Relaxed point defects in ScIrAl2 (Cmcm)

Each is one defect in a periodic cell, named by the atoms that it adds and removes. Nearby atoms may have rearranged, and its site needn't be the most stable one. Unless it was free, the lattice is the bulk crystal's, which may come from another functional.

One Sc vacancy (Al24Ir12Sc11), relaxed in r2SCAN:
47
Lattice="0 9.5533 0 6.1612 -4.7766 -7.0239 -6.1612 4.7766 -7.0239" pbc="T T T"
Al 0 3.24 -13.662
Ir 0 7.47 -12.292
Al 2.037 -1.39 -10.914
Al 0 3.24 -10.922
Al -2.037 8.163 -10.914
Al 2.013 1.395 -10.188
Al -2.013 10.948 -10.188
Al 0 6.184 -10.141
Sc 4.104 -0.678 -8.787
Ir 4.109 2.036 -8.78
Sc -2.057 4.098 -8.773
Sc 2.057 4.098 -8.773
Ir -2.052 6.812 -8.78
Ir 2.052 6.812 -8.78
Sc -4.104 8.875 -8.787
Ir -4.109 11.589 -8.78
Ir 0 2.029 -8.726
Sc 0 8.887 -8.725
Al 2.071 1.401 -7.389
Al -4.148 6.171 -7.372
Al 0 6.17 -7.385
Al 4.148 6.171 -7.372
Al -2.071 10.954 -7.389
Al 2.05 -1.402 -6.649
Al -4.124 3.387 -6.646
Al 0 3.403 -6.627
Al 4.124 3.387 -6.646
Al -2.05 8.151 -6.649
Ir 4.083 -1.985 -5.268
Sc 0 0.691 -5.268
Sc 4.155 0.672 -5.268
Ir -2.066 2.754 -5.268
Ir 2.066 2.754 -5.268
Sc -2.086 5.458 -5.268
Sc 2.086 5.458 -5.268
Ir 0 7.534 -5.268
Ir -4.083 7.569 -5.268
Sc -4.155 10.226 -5.268
Al 2.05 -1.402 -3.887
Al 0 3.403 -3.909
Al -2.05 8.151 -3.887
Al 0 6.17 -3.151
Al 2.071 1.401 -3.147
Al -2.071 10.954 -3.147
Ir 0 2.029 -1.81
Sc 0 8.887 -1.811
Al 0 6.184 -0.395

One Ir vacancy (Al24Ir11Sc12), relaxed in r2SCAN:
47
Lattice="0 9.5533 0 6.1612 -4.7766 -7.0239 -6.1612 4.7766 -7.0239" pbc="T T T"
Al 0 3.397 -13.651
Sc 0 0.635 -12.292
Al 2.053 -1.336 -10.906
Al 0 3.397 -10.933
Al -2.053 8.217 -10.906
Al 2.054 1.415 -10.164
Al 0 6.22 -10.188
Al -2.054 10.968 -10.164
Sc 4.119 -0.655 -8.78
Ir 0 2.089 -8.779
Sc -2.042 4.122 -8.78
Sc 2.042 4.122 -8.78
Ir -2.04 6.82 -8.826
Ir 2.04 6.82 -8.826
Sc -4.119 8.899 -8.78
Sc 0 8.917 -8.757
Ir 4.121 2.043 -8.734
Ir -4.121 11.597 -8.734
Al 2.043 1.422 -7.398
Al -4.107 6.192 -7.396
Al 0 6.194 -7.401
Al 4.107 6.192 -7.396
Al -2.043 10.975 -7.398
Al 2.06 -1.414 -6.664
Al -4.108 3.441 -6.653
Al 4.108 3.441 -6.653
Al -2.06 8.139 -6.664
Al 0 3.387 -6.628
Ir 4.103 -2.017 -5.268
Sc 4.101 0.65 -5.268
Sc 0 0.675 -5.268
Ir -2.088 2.746 -5.268
Ir 2.088 2.746 -5.268
Sc -2.053 5.45 -5.268
Sc 2.053 5.45 -5.268
Ir -4.103 7.536 -5.268
Ir 0 7.539 -5.268
Sc -4.101 10.203 -5.268
Al 2.06 -1.414 -3.872
Al 0 3.387 -3.908
Al -2.06 8.139 -3.872
Al 2.043 1.422 -3.137
Al 0 6.194 -3.135
Al -2.043 10.975 -3.137
Ir 0 2.089 -1.757
Sc 0 8.917 -1.779
Al 0 6.22 -0.348

One Al vacancy (Al23Ir12Sc12), relaxed in r2SCAN:
47
Lattice="0 9.5533 0 6.1612 -4.7766 -7.0239 -6.1612 4.7766 -7.0239" pbc="T T T"
Sc 0 0.774 -12.468
Ir 0 7.534 -12.322
Al 0 3.369 -10.957
Al 2.032 -1.361 -10.941
Al -2.032 8.192 -10.941
Al 2.025 1.432 -10.172
Al 0 6.183 -10.195
Al -2.025 10.985 -10.172
Sc 4.101 -0.693 -8.778
Ir 4.093 2.005 -8.775
Ir 0 2.076 -8.756
Sc -2.02 4.124 -8.782
Sc 2.02 4.124 -8.782
Ir -2.018 6.845 -8.819
Ir 2.018 6.845 -8.819
Sc -4.101 8.86 -8.778
Sc 0 8.915 -8.769
Ir -4.093 11.558 -8.775
Al 2.052 1.419 -7.381
Al -4.019 6.171 -7.411
Al 0 6.203 -7.382
Al 4.019 6.171 -7.411
Al -2.052 10.973 -7.381
Al 2.035 -1.397 -6.659
Al -4.081 3.386 -6.662
Al 4.081 3.386 -6.662
Al -2.035 8.156 -6.659
Al 0 3.405 -6.616
Ir 4.109 -2.042 -5.296
Sc 0 0.667 -5.331
Ir -4.109 7.512 -5.296
Sc 4.089 0.68 -5.231
Ir -2.037 2.747 -5.23
Ir 2.037 2.747 -5.23
Sc -2.065 5.461 -5.239
Sc 2.065 5.461 -5.239
Ir 0 7.53 -5.236
Sc -4.089 10.233 -5.231
Al 2.095 -1.413 -3.883
Al -2.095 8.14 -3.883
Al 0 3.325 -3.802
Al 2.034 1.42 -3.111
Al 0 6.18 -3.119
Al -2.034 10.974 -3.111
Sc 0 8.943 -1.819
Ir 0 2.018 -1.577
Al 0 6.318 -0.398
